Relaxed structures from a DFT study of these cases:
- the reaction HfCp(NMe2)3 → Hf(C5H5)(NMe2)2* + NMe2* (HfCp(NMe2)3 = (cyclopentadienyl)tris(dimethylamido)hafnium) on bare W(110)
- the reaction HfCp(NMe2)3 → Hf(NMe2)3* + C5H5* (HfCp(NMe2)3 = (cyclopentadienyl)tris(dimethylamido)hafnium) on bare W(110)
- the reaction HfCp(NMe2)3 → C11H22HfN3* + H* (by C-H scission; HfCp(NMe2)3 = (cyclopentadienyl)tris(dimethylamido)hafnium) on bare W(110)
- (cyclopentadienyl)tris(dimethylamido)hafnium adsorbed on bare W(110)

They can include metastable forms and reference structures, such as a clean host or a free molecule. Learned potentials proposed many of the starting structures, and made any amorphous part.

A slab (C11H23HfN3W64), relaxed in r2SCAN+rVV10 with the first 32 atoms held:
102
Lattice="10.9511 0 0 -3.6504 10.3248 0 0 0 30" pbc="T T F"
W 0.913 1.291 6
W 3.65 1.291 6
W 6.388 1.291 6
W 9.126 1.291 6
W 0 3.872 6
W 2.738 3.872 6
W 5.476 3.872 6
W 8.213 3.872 6
W -0.913 6.453 6
W 1.825 6.453 6
W 4.563 6.453 6
W 7.301 6.453 6
W -1.825 9.034 6
W 0.913 9.034 6
W 3.65 9.034 6
W 6.388 9.034 6
W 0 0 8.235
W 2.738 0 8.235
W 5.476 0 8.235
W 8.213 0 8.235
W -0.913 2.581 8.235
W 1.825 2.581 8.235
W 4.563 2.581 8.235
W 7.301 2.581 8.235
W -1.825 5.162 8.235
W 0.913 5.162 8.235
W 3.65 5.162 8.235
W 6.388 5.162 8.235
W -2.738 7.744 8.235
W 0 7.744 8.235
W 2.738 7.744 8.235
W 5.476 7.744 8.235
W 0.911 1.292 10.465
W 3.656 1.284 10.465
W 6.387 1.291 10.472
W 9.117 1.295 10.47
W -0.008 3.879 10.471
W 2.736 3.873 10.479
W 5.456 3.886 10.496
W 8.204 3.878 10.466
W 1.846 6.441 10.493
W -0.917 6.457 10.474
W 4.565 6.452 10.468
W 7.281 6.467 10.497
W -1.815 9.028 10.468
W 0.923 9.027 10.46
W 3.672 9.016 10.495
W 6.393 9.031 10.485
W 0.007 0.044 12.576
W 8.215 0.027 12.633
W 4.58 2.544 12.637
W 1.81 2.56 12.584
W 7.3 2.585 12.64
W 10.012 2.593 12.632
W 0.871 5.163 12.646
W 9.103 5.15 12.622
W 0.015 7.758 12.621
W -0.885 10.319 12.61
W 1.832 10.32 12.628
W 6.354 5.154 12.663
W -2.694 7.749 12.67
W 2.768 7.744 12.652
W 3.633 5.142 12.814
W 5.479 7.748 12.829
H -3.078 8.825 14.436
H 2.381 2.779 14.836
H 1.066 4.542 14.796
H 4.176 2.85 14.907
N 3.182 4.747 14.95
H 7.856 7.06 14.972
N 5.954 8.044 14.988
C 7.4 8.043 15.134
H 2.836 8.442 15.076
H 1.648 6.201 15.211
H 6.131 10.142 15.241
C 3.251 3.329 15.265
H 4.476 9.542 15.33
C 1.831 5.146 15.362
H 7.779 4.922 15.548
Hf 4.813 6.19 15.621
C 5.505 9.309 15.599
H 5.839 3.181 15.911
H 1.5 7.997 16.14
C 2.57 8.255 16.126
H 7.738 8.425 16.103
H 3.197 3.134 16.347
C 6.989 5.025 16.281
H 1.637 4.892 16.414
C 5.944 4.097 16.47
N 3.387 7.216 16.726
H 2.674 9.216 16.654
H 5.579 9.264 16.695
C 6.822 6.06 17.23
H 7.472 6.905 17.379
C 5.125 4.566 17.526
H 4.245 4.078 17.919
C 5.679 5.778 17.995
H 1.768 6.889 18.029
C 2.862 6.997 18.063
H 3.258 6.099 18.528
H 3.071 7.852 18.725
H 5.302 6.394 18.794

A slab (C11H23HfN3W64), relaxed in r2SCAN+rVV10 with the first 32 atoms held:
102
Lattice="10.9511 0 0 -3.6504 10.3248 0 0 0 30" pbc="T T F"
W 0.913 1.291 6
W 3.65 1.291 6
W 6.388 1.291 6
W 9.126 1.291 6
W 0 3.872 6
W 2.738 3.872 6
W 5.476 3.872 6
W 8.213 3.872 6
W -0.913 6.453 6
W 1.825 6.453 6
W 4.563 6.453 6
W 7.301 6.453 6
W -1.825 9.034 6
W 0.913 9.034 6
W 3.65 9.034 6
W 6.388 9.034 6
W 0 0 8.235
W 2.738 0 8.235
W 5.476 0 8.235
W 8.213 0 8.235
W -0.913 2.581 8.235
W 1.825 2.581 8.235
W 4.563 2.581 8.235
W 7.301 2.581 8.235
W -1.825 5.162 8.235
W 0.913 5.162 8.235
W 3.65 5.162 8.235
W 6.388 5.162 8.235
W -2.738 7.744 8.235
W 0 7.744 8.235
W 2.738 7.744 8.235
W 5.476 7.744 8.235
W 0.912 1.291 10.477
W 3.654 1.286 10.471
W 6.387 1.295 10.461
W 9.125 1.294 10.47
W -0.003 3.871 10.47
W 2.739 3.875 10.474
W 5.458 3.889 10.484
W 8.213 3.872 10.464
W 1.845 6.443 10.491
W -0.916 6.453 10.461
W 4.539 6.47 10.5
W 7.28 6.463 10.484
W -1.82 9.033 10.471
W 0.931 9.021 10.479
W 3.667 9.019 10.492
W 6.386 9.032 10.473
W 2.733 0.004 12.628
W 5.472 0.029 12.618
W 8.226 0.033 12.598
W 1.828 2.574 12.617
W 4.573 2.575 12.615
W 7.319 2.598 12.619
W 10.032 2.585 12.64
W 0.886 5.139 12.598
W 9.118 5.14 12.62
W 6.388 5.163 12.598
W -2.729 7.735 12.614
W -0.028 7.737 12.616
W -3.643 10.323 12.618
W 3.621 5.16 12.834
W 2.755 7.732 12.801
W 5.469 7.773 12.833
H 0.056 8.158 14.724
H 1.45 10.129 14.725
H 4.729 2.867 14.941
H 8 7.476 14.938
N 2.186 8.13 14.957
H 2.352 3.116 15.107
N 3.712 4.74 15.079
N 5.896 7.822 15.078
H 6.982 9.641 15.11
H 0.777 6.554 15.176
H 3.203 9.984 15.176
H 5.783 4.253 15.263
H 7.036 6.025 15.252
C 0.863 7.629 15.315
C 2.218 9.545 15.316
H 1.596 4.689 15.381
H 5.248 9.835 15.385
C 4.798 3.842 15.48
Hf 3.934 6.899 15.483
C 7.102 7.09 15.476
C 2.489 4.099 15.59
C 6.099 9.186 15.593
H 0.583 7.877 16.347
H 1.892 9.725 16.349
H 4.732 3.578 16.544
H 7.329 7.232 16.54
H 2.564 3.921 16.671
H 6.291 9.171 16.673
H 1.916 8.299 17.749
H 1.962 5.643 17.793
C 2.827 6.285 17.781
C 2.803 7.689 17.756
C 4.124 8.166 17.781
H 4.416 9.204 17.791
C 4.184 5.883 17.874
C 4.981 7.042 17.876
H 4.543 4.874 17.984
H 6.052 7.065 17.986

A slab (C11H23HfN3W64), relaxed in r2SCAN+rVV10 with the first 32 atoms held:
102
Lattice="10.9511 0 0 -3.6504 10.3248 0 0 0 30" pbc="T T F"
W 0.913 1.291 6
W 3.65 1.291 6
W 6.388 1.291 6
W 9.126 1.291 6
W 0 3.872 6
W 2.738 3.872 6
W 5.476 3.872 6
W 8.213 3.872 6
W -0.913 6.453 6
W 1.825 6.453 6
W 4.563 6.453 6
W 7.301 6.453 6
W -1.825 9.034 6
W 0.913 9.034 6
W 3.65 9.034 6
W 6.388 9.034 6
W 0 0 8.235
W 2.738 0 8.235
W 5.476 0 8.235
W 8.213 0 8.235
W -0.913 2.581 8.235
W 1.825 2.581 8.235
W 4.563 2.581 8.235
W 7.301 2.581 8.235
W -1.825 5.162 8.235
W 0.913 5.162 8.235
W 3.65 5.162 8.235
W 6.388 5.162 8.235
W -2.738 7.744 8.235
W 0 7.744 8.235
W 2.738 7.744 8.235
W 5.476 7.744 8.235
W 0.914 1.289 10.468
W 3.659 1.285 10.466
W 6.389 1.291 10.474
W 9.119 1.296 10.475
W -0.007 3.875 10.474
W 2.736 3.872 10.48
W 5.456 3.888 10.495
W 8.203 3.879 10.466
W 1.845 6.44 10.494
W -0.91 6.452 10.472
W 4.569 6.45 10.466
W 7.278 6.466 10.495
W -1.818 9.027 10.466
W 0.921 9.029 10.459
W 3.67 9.02 10.495
W 6.387 9.036 10.481
W 0.016 0.017 12.587
W 1.812 2.555 12.584
W 4.579 2.551 12.632
W 7.299 2.597 12.629
W 10.019 2.593 12.63
W 9.116 5.159 12.623
W -2.703 7.737 12.63
W 2.749 7.736 12.636
W 0.008 7.754 12.626
W -0.888 10.309 12.613
W 1.82 10.315 12.628
W 8.202 0.037 12.655
W 0.875 5.158 12.655
W 6.361 5.187 12.683
W 3.64 5.147 12.814
W 5.484 7.757 12.822
H 8.981 0.05 14.837
H 1.119 4.48 14.792
H 7.363 9.594 14.811
H 2.465 2.787 14.91
H 4.25 2.895 14.926
N 3.22 4.773 14.951
H 7.787 7.859 15.021
N 5.693 8.288 14.978
H 1.63 6.173 15.143
H 3.87 9.377 15.146
H 2.385 8.178 15.209
C 3.329 3.363 15.306
H 7.781 4.988 15.283
C 1.855 5.135 15.341
C 7.066 8.642 15.308
C 4.923 9.474 15.371
Hf 4.807 6.285 15.607
H 5.86 3.281 15.891
C 7.052 5.124 16.072
C 2.337 8.066 16.301
H 3.318 3.204 16.395
C 6.022 4.217 16.397
H 1.66 4.922 16.402
H 7.193 8.839 16.383
H 5.04 9.702 16.44
H 1.324 7.698 16.525
H 2.412 9.075 16.734
N 3.356 7.171 16.825
C 6.991 6.191 16.993
H 7.681 7.012 17.053
C 5.311 4.734 17.506
C 5.92 5.958 17.873
H 4.464 4.273 17.991
C 3.035 6.989 18.233
H 1.977 6.711 18.351
H 3.625 6.21 18.704
H 5.633 6.607 18.684
H 3.178 7.92 18.803

A slab (C11H23HfN3W64), relaxed in r2SCAN+rVV10 with the first 32 atoms held:
102
Lattice="10.9511 0 0 -3.6504 10.3248 0 0 0 30" pbc="T T F"
W 0.913 1.291 6
W 3.65 1.291 6
W 6.388 1.291 6
W 9.126 1.291 6
W 0 3.872 6
W 2.738 3.872 6
W 5.476 3.872 6
W 8.213 3.872 6
W -0.913 6.453 6
W 1.825 6.453 6
W 4.563 6.453 6
W 7.301 6.453 6
W -1.825 9.034 6
W 0.913 9.034 6
W 3.65 9.034 6
W 6.388 9.034 6
W 0 0 8.235
W 2.738 0 8.235
W 5.476 0 8.235
W 8.213 0 8.235
W -0.913 2.581 8.235
W 1.825 2.581 8.235
W 4.563 2.581 8.235
W 7.301 2.581 8.235
W -1.825 5.162 8.235
W 0.913 5.162 8.235
W 3.65 5.162 8.235
W 6.388 5.162 8.235
W -2.738 7.744 8.235
W 0 7.744 8.235
W 2.738 7.744 8.235
W 5.476 7.744 8.235
W 0.928 1.28 10.476
W 3.665 1.29 10.492
W 6.394 1.285 10.47
W 9.137 1.28 10.479
W 0.014 3.865 10.479
W 2.745 3.889 10.451
W 5.481 3.875 10.472
W 8.219 3.868 10.473
W -0.906 6.449 10.469
W 7.299 6.447 10.472
W 1.808 6.473 10.49
W 4.558 6.456 10.464
W -1.82 9.021 10.492
W 3.626 9.044 10.49
W 6.374 9.022 10.451
W 0.888 9.051 10.496
W -0.9 2.572 12.642
W 4.595 2.619 12.594
W 7.325 2.583 12.613
W 0.923 5.144 12.637
W 9.132 5.139 12.612
W 3.655 5.176 12.62
W 6.379 5.169 12.622
W 2.732 7.748 12.626
W 5.465 7.735 12.62
W 8.188 7.701 12.594
W 4.584 10.321 12.637
W 1.833 2.587 12.667
W 7.298 10.315 12.667
W 2.723 0.011 12.756
W 5.493 0.021 12.799
W -0.014 7.721 12.799
H 0.105 0.5 14.492
H 1.389 2.316 14.492
C 1.263 0.134 14.602
C 2.12 1.346 14.602
H 7.91 0.022 14.987
N 5.791 0.302 15.039
H 6.861 2.137 14.975
H 5.078 2.313 14.977
H 0.789 5.442 14.991
H -1.554 5.726 14.974
H -2.314 7.347 14.977
N -0.181 7.347 15.039
C 5.911 1.719 15.373
C -1.477 6.76 15.372
H 1.844 6.811 15.418
H 3.321 8.896 15.416
Hf 0.267 9.491 15.421
C 0.838 6.414 15.539
C 3.36 9.977 15.537
C 2.795 1.367 15.915
C -2.182 9.816 15.915
H 3.372 2.202 16.284
H -2.777 8.994 16.285
H 5.937 1.894 16.459
H -1.634 6.677 16.458
H 0.669 6.162 16.593
H 3.543 10.22 16.59
C 2.215 0.37 16.721
N 0.839 9.086 17.398
H 5.606 0.528 17.695
H -0.466 7.453 17.694
H 2.406 0.235 17.777
C 0.171 8.131 18.256
C 1.522 10.031 18.257
H 0.889 7.524 18.829
H 2.327 9.551 18.833
H 4.477 0.145 18.993
H -0.47 8.642 18.995

A slab (C11H23HfN3W64), relaxed in r2SCAN+rVV10 with the first 32 atoms held:
102
Lattice="10.9511 0 0 -3.6504 10.3248 0 0 0 30" pbc="T T F"
W 0.913 1.291 6
W 3.65 1.291 6
W 6.388 1.291 6
W 9.126 1.291 6
W 0 3.872 6
W 2.738 3.872 6
W 5.476 3.872 6
W 8.213 3.872 6
W -0.913 6.453 6
W 1.825 6.453 6
W 4.563 6.453 6
W 7.301 6.453 6
W -1.825 9.034 6
W 0.913 9.034 6
W 3.65 9.034 6
W 6.388 9.034 6
W 0 0 8.235
W 2.738 0 8.235
W 5.476 0 8.235
W 8.213 0 8.235
W -0.913 2.581 8.235
W 1.825 2.581 8.235
W 4.563 2.581 8.235
W 7.301 2.581 8.235
W -1.825 5.162 8.235
W 0.913 5.162 8.235
W 3.65 5.162 8.235
W 6.388 5.162 8.235
W -2.738 7.744 8.235
W 0 7.744 8.235
W 2.738 7.744 8.235
W 5.476 7.744 8.235
W 0.911 1.289 10.478
W 3.646 1.283 10.464
W 6.377 1.295 10.486
W 9.115 1.297 10.481
W 0.006 3.868 10.463
W 2.752 3.861 10.482
W 5.486 3.865 10.473
W 8.209 3.88 10.483
W 4.577 6.444 10.483
W -0.908 6.45 10.483
W 1.826 6.453 10.468
W 7.308 6.46 10.461
W -1.825 9.035 10.488
W 0.918 9.031 10.483
W 3.655 9.03 10.464
W 6.388 9.036 10.479
W -0.898 2.584 12.637
W 1.808 2.567 12.627
W 0.922 5.148 12.64
W -1.79 5.177 12.609
W 3.605 5.185 12.631
W -2.735 7.747 12.635
W 2.753 7.736 12.641
W 5.479 7.759 12.628
W -0.913 10.321 12.636
W 1.823 10.284 12.609
W 4.564 10.307 12.637
W 7.324 2.566 12.72
W 6.41 5.184 12.743
W 0.003 7.74 12.651
W -3.646 10.321 12.655
W 4.548 2.565 12.758
C 4.697 4.357 14.558
C 6.126 2.49 14.774
C 6.972 3.734 14.766
C 6.064 4.923 14.842
C 4.687 2.884 14.874
H 3.825 4.963 14.872
H 6.471 1.565 15.22
H 7.953 3.752 15.222
H 3.963 2.356 15.488
H 6.224 5.779 15.493
H 8.092 5.779 16.317
H 2.605 3.697 16.667
H 2.276 5.432 16.754
Hf 5.626 3.728 16.977
H 6.302 0.104 17.314
C 2.701 4.58 17.306
H -1.655 4.98 17.33
C 8.299 5.446 17.335
H 7.444 1.457 17.408
N 4.081 4.821 17.691
N 7.292 4.53 17.84
C 6.565 1.008 17.883
N 5.466 1.954 17.945
H 8.368 6.345 17.965
H 3.804 6.888 18.044
H 3.938 0.5 18.129
H 2.067 4.412 18.188
C 4.321 1.398 18.635
C 4.18 5.987 18.551
H 3.514 2.131 18.689
H 5.218 6.164 18.836
H 6.871 0.687 18.889
H 8.627 3.654 19.236
C 7.637 4.132 19.199
H 3.586 5.855 19.466
H 6.903 3.431 19.598
H 4.579 1.106 19.664
H 7.674 5.005 19.866

A slab (C11H23HfN3W64), relaxed in r2SCAN+rVV10 with the first 32 atoms held:
102
Lattice="10.9511 0 0 -3.6504 10.3248 0 0 0 30" pbc="T T F"
W 0.913 1.291 6
W 3.65 1.291 6
W 6.388 1.291 6
W 9.126 1.291 6
W 0 3.872 6
W 2.738 3.872 6
W 5.476 3.872 6
W 8.213 3.872 6
W -0.913 6.453 6
W 1.825 6.453 6
W 4.563 6.453 6
W 7.301 6.453 6
W -1.825 9.034 6
W 0.913 9.034 6
W 3.65 9.034 6
W 6.388 9.034 6
W 0 0 8.235
W 2.738 0 8.235
W 5.476 0 8.235
W 8.213 0 8.235
W -0.913 2.581 8.235
W 1.825 2.581 8.235
W 4.563 2.581 8.235
W 7.301 2.581 8.235
W -1.825 5.162 8.235
W 0.913 5.162 8.235
W 3.65 5.162 8.235
W 6.388 5.162 8.235
W -2.738 7.744 8.235
W 0 7.744 8.235
W 2.738 7.744 8.235
W 5.476 7.744 8.235
W 0.91 1.29 10.479
W 3.646 1.283 10.464
W 6.377 1.294 10.486
W 9.115 1.297 10.481
W 0.006 3.869 10.464
W 2.752 3.861 10.483
W 5.487 3.865 10.474
W 8.209 3.879 10.483
W 4.576 6.444 10.482
W -0.908 6.45 10.482
W 1.827 6.452 10.468
W 7.308 6.46 10.461
W -1.825 9.035 10.488
W 0.917 9.031 10.483
W 3.655 9.03 10.464
W 6.388 9.036 10.48
W -0.899 2.585 12.637
W 1.808 2.567 12.626
W 0.922 5.148 12.64
W -1.791 5.177 12.609
W 3.604 5.184 12.63
W -2.735 7.747 12.635
W 2.753 7.736 12.641
W 5.478 7.759 12.628
W -0.913 10.32 12.636
W 1.823 10.284 12.609
W 4.564 10.307 12.638
W 7.324 2.566 12.723
W 6.41 5.183 12.74
W 0.003 7.739 12.651
W -3.645 10.321 12.655
W 4.55 2.566 12.759
C 4.699 4.357 14.554
C 6.139 2.496 14.781
C 6.976 3.743 14.771
C 6.063 4.928 14.842
C 4.697 2.882 14.874
H 3.823 4.959 14.868
H 6.487 1.574 15.231
H 7.957 3.768 15.227
H 3.973 2.351 15.486
H 6.223 5.791 15.485
H 8.133 5.76 16.277
H 2.577 3.629 16.652
H 2.205 5.356 16.702
Hf 5.597 3.756 16.973
C 2.646 4.526 17.274
C 8.273 5.502 17.328
H 6.437 0.161 17.38
H -1.686 5.035 17.421
H 7.507 1.573 17.472
N 4.016 4.81 17.666
N 7.23 4.628 17.829
C 6.639 1.09 17.936
N 5.493 1.98 17.948
H 8.307 6.444 17.893
H 3.683 6.875 17.979
H 4.037 0.452 18.114
H 2.009 4.359 18.155
C 4.078 5.993 18.505
C 4.356 1.379 18.612
H 3.51 2.068 18.622
H 5.108 6.203 18.795
H 6.935 0.805 18.956
C 7.477 4.325 19.233
H 8.453 3.838 19.373
H 3.48 5.862 19.418
H 6.707 3.662 19.633
H 4.592 1.122 19.655
H 7.482 5.244 19.838

A slab (C11H23HfN3W64), relaxed in r2SCAN+rVV10 with the first 32 atoms held:
102
Lattice="10.9511 0 0 -3.6504 10.3248 0 0 0 30" pbc="T T F"
W 0.913 1.291 6
W 3.65 1.291 6
W 6.388 1.291 6
W 9.126 1.291 6
W 0 3.872 6
W 2.738 3.872 6
W 5.476 3.872 6
W 8.213 3.872 6
W -0.913 6.453 6
W 1.825 6.453 6
W 4.563 6.453 6
W 7.301 6.453 6
W -1.825 9.034 6
W 0.913 9.034 6
W 3.65 9.034 6
W 6.388 9.034 6
W 0 0 8.235
W 2.738 0 8.235
W 5.476 0 8.235
W 8.213 0 8.235
W -0.913 2.581 8.235
W 1.825 2.581 8.235
W 4.563 2.581 8.235
W 7.301 2.581 8.235
W -1.825 5.162 8.235
W 0.913 5.162 8.235
W 3.65 5.162 8.235
W 6.388 5.162 8.235
W -2.738 7.744 8.235
W 0 7.744 8.235
W 2.738 7.744 8.235
W 5.476 7.744 8.235
W 0.904 1.291 10.478
W 3.645 1.293 10.46
W 6.386 1.296 10.464
W 9.124 1.291 10.472
W -0.003 3.873 10.474
W 2.738 3.873 10.476
W 5.457 3.887 10.485
W 8.215 3.868 10.465
W 1.852 6.439 10.494
W -0.902 6.45 10.466
W 4.549 6.471 10.502
W 7.285 6.458 10.475
W -1.821 9.034 10.467
W 0.933 9.017 10.475
W 3.667 9.02 10.501
W 6.383 9.035 10.482
W 2.734 0.009 12.631
W 5.451 0.032 12.608
W 10.911 0.006 12.622
W 1.809 2.563 12.608
W 4.565 2.557 12.624
W 7.302 2.599 12.616
W 10.019 2.574 12.643
W 9.134 5.134 12.626
W 0.892 5.16 12.617
W 6.394 5.158 12.606
W -2.718 7.729 12.612
W 0.003 7.728 12.619
W 8.2 0.002 12.659
W 3.652 5.154 12.808
W 2.751 7.727 12.827
W 5.541 7.746 12.815
H -1.289 8.659 13.686
C 2.86 9.55 14.442
H 2.022 10.255 14.731
H 4.282 2.786 14.928
N 2.543 8.201 14.936
H 7.222 9.616 14.893
H 3.758 9.986 14.919
N 3.59 4.801 15.042
H 8.168 7.278 14.996
H 0.499 8.708 15.044
H 1.962 3.439 15.087
H 1.488 5.149 15.124
N 6.096 7.823 15.071
H 5.534 3.993 15.337
H 7.067 5.942 15.308
H 5.553 9.863 15.449
C 4.488 3.732 15.488
C 2.238 4.429 15.483
Hf 4.161 6.887 15.473
C 7.227 7.003 15.518
C 6.404 9.19 15.513
C 1.252 8.167 15.631
H 0.913 7.138 15.742
H 4.318 3.471 16.541
H 6.79 9.206 16.538
H 2.157 4.375 16.576
H 7.413 7.144 16.591
H 1.319 8.641 16.616
C 3.657 8 17.729
H 3.243 8.997 17.691
H 1.855 6.674 17.753
C 2.927 6.781 17.752
C 5.022 7.679 17.811
H 3.613 4.686 17.937
C 3.854 5.731 17.852
H 6.073 5.713 17.928
C 5.153 6.272 17.852
H 5.828 8.388 17.872

A slab (C11H23HfN3W64), relaxed in r2SCAN+rVV10 with the first 32 atoms held:
102
Lattice="10.9511 0 0 -3.6504 10.3248 0 0 0 30" pbc="T T F"
W 0.913 1.291 6
W 3.65 1.291 6
W 6.388 1.291 6
W 9.126 1.291 6
W 0 3.872 6
W 2.738 3.872 6
W 5.476 3.872 6
W 8.213 3.872 6
W -0.913 6.453 6
W 1.825 6.453 6
W 4.563 6.453 6
W 7.301 6.453 6
W -1.825 9.034 6
W 0.913 9.034 6
W 3.65 9.034 6
W 6.388 9.034 6
W 0 0 8.235
W 2.738 0 8.235
W 5.476 0 8.235
W 8.213 0 8.235
W -0.913 2.581 8.235
W 1.825 2.581 8.235
W 4.563 2.581 8.235
W 7.301 2.581 8.235
W -1.825 5.162 8.235
W 0.913 5.162 8.235
W 3.65 5.162 8.235
W 6.388 5.162 8.235
W -2.738 7.744 8.235
W 0 7.744 8.235
W 2.738 7.744 8.235
W 5.476 7.744 8.235
W 0.916 1.296 10.463
W 3.656 1.287 10.469
W 6.389 1.298 10.472
W 9.123 1.289 10.474
W -0.005 3.873 10.458
W 2.74 3.873 10.467
W 5.458 3.884 10.482
W 8.21 3.871 10.47
W -0.921 6.465 10.484
W 1.833 6.451 10.489
W 4.542 6.463 10.481
W 7.288 6.453 10.477
W -1.815 9.027 10.479
W 0.937 9.02 10.49
W 3.657 9.029 10.481
W 6.404 9.031 10.464
W 2.736 0.028 12.61
W 5.477 0.029 12.619
W 8.225 0.006 12.627
W 1.809 2.576 12.592
W 4.585 2.572 12.63
W 7.309 2.602 12.621
W 10.039 2.571 12.637
W 0.883 5.146 12.601
W 9.117 5.124 12.61
W 6.389 5.205 12.639
W 7.295 10.322 12.615
W -0.036 7.715 12.719
W -2.716 7.769 12.725
W 5.521 7.776 12.66
W 3.628 5.145 12.769
W 2.727 7.765 12.805
N -1.417 7.775 14.495
H -1.161 5.695 14.854
H -0.909 9.826 14.883
H 4.437 2.753 14.955
N 3.723 4.766 15.004
N 2.723 8.146 15.023
H 2.037 10.16 15.03
Hf 4.451 6.829 15.143
H 3.822 9.972 15.084
H 5.705 3.998 15.167
H 1.605 4.92 15.2
C -1.52 9.006 15.312
H 2.25 3.302 15.403
C 4.679 3.74 15.429
C -1.475 6.604 15.392
H 1.271 6.67 15.428
H -2.542 9.385 15.403
C 2.876 9.543 15.427
C 2.446 4.364 15.614
H 0.724 8.326 15.596
H 8.479 6.438 15.793
C 1.563 7.653 15.772
H 7.248 7.941 15.999
H -0.781 6.713 16.236
H -1.122 8.841 16.322
H 4.612 3.554 16.51
C 6.402 7.568 16.542
H 2.83 9.646 16.522
H 2.466 4.503 16.706
H 6.792 5.377 16.693
C 6.15 6.221 16.897
H 1.758 7.624 16.854
H 5.233 9.42 16.863
C 5.323 8.352 16.992
C 4.904 6.179 17.567
C 4.395 7.495 17.626
H 4.431 5.3 17.979
H 3.471 7.793 18.097

A slab (C11H23HfN3W64), relaxed in r2SCAN+rVV10 with the first 32 atoms held:
102
Lattice="10.9511 0 0 -3.6504 10.3248 0 0 0 30" pbc="T T F"
W 0.913 1.291 6
W 3.65 1.291 6
W 6.388 1.291 6
W 9.126 1.291 6
W 0 3.872 6
W 2.738 3.872 6
W 5.476 3.872 6
W 8.213 3.872 6
W -0.913 6.453 6
W 1.825 6.453 6
W 4.563 6.453 6
W 7.301 6.453 6
W -1.825 9.034 6
W 0.913 9.034 6
W 3.65 9.034 6
W 6.388 9.034 6
W 0 0 8.235
W 2.738 0 8.235
W 5.476 0 8.235
W 8.213 0 8.235
W -0.913 2.581 8.235
W 1.825 2.581 8.235
W 4.563 2.581 8.235
W 7.301 2.581 8.235
W -1.825 5.162 8.235
W 0.913 5.162 8.235
W 3.65 5.162 8.235
W 6.388 5.162 8.235
W -2.738 7.744 8.235
W 0 7.744 8.235
W 2.738 7.744 8.235
W 5.476 7.744 8.235
W -0.908 6.473 10.44
W 0.912 1.303 10.477
W 3.646 1.298 10.484
W 6.405 1.266 10.493
W 9.123 1.289 10.487
W -0.014 3.873 10.482
W 2.732 3.873 10.475
W 5.457 3.875 10.501
W 8.184 3.867 10.484
W 1.838 6.434 10.463
W 4.577 6.41 10.461
W 7.316 6.446 10.48
W -1.833 9.045 10.472
W 0.901 9.047 10.466
W 3.659 9.042 10.468
W 6.387 9.075 10.452
W 2.71 7.747 12.54
W 2.712 0.007 12.645
W 5.437 0.001 12.634
W 10.917 0.003 12.633
W 1.806 2.594 12.639
W 4.518 2.603 12.619
W 0.925 5.163 12.611
W -2.741 7.758 12.648
W -0.001 7.762 12.582
W 5.512 7.789 12.561
W 7.295 2.588 12.678
W 10.021 2.551 12.659
W -1.756 5.197 12.681
W 3.645 5.225 12.867
W 6.362 5.19 12.87
W 4.523 10.252 12.903
C 8.754 3.649 14.48
C 7.221 3.694 14.645
C 8.088 5.9 14.638
C -1.692 5.018 14.778
C 6.85 5.116 14.929
H 1.994 9.598 14.935
H 9.336 2.843 14.955
H 8.141 6.928 15.003
N 3.495 5.708 15.107
Hf 4.637 7.634 15.056
N 4.104 9.875 15.103
H 2.095 7.319 15.209
H 6.723 2.965 15.286
H 1.364 5.745 15.328
H 4.631 3.978 15.54
H -0.887 5.195 15.48
H 6.138 0.862 15.576
C 2.264 6.308 15.631
C 2.733 10.118 15.572
H 9.67 0.243 15.69
H 2.899 3.806 15.814
H 6.288 5.343 15.828
H 7.699 8.94 15.819
C 3.746 4.495 15.905
C 8.632 0.313 16.012
H 8.341 1.37 16.018
N 6.06 7.83 16.505
H 2.583 9.741 16.598
H 2.283 6.369 16.731
C 7.333 8.467 16.734
H 3.884 4.738 16.969
H 4.903 10.261 17.041
H 8.092 7.746 17.077
H 7.255 9.244 17.511
H 4.591 6.729 17.556
C 5.59 7.166 17.706
H 6.253 6.341 18.018
H 5.505 7.863 18.554
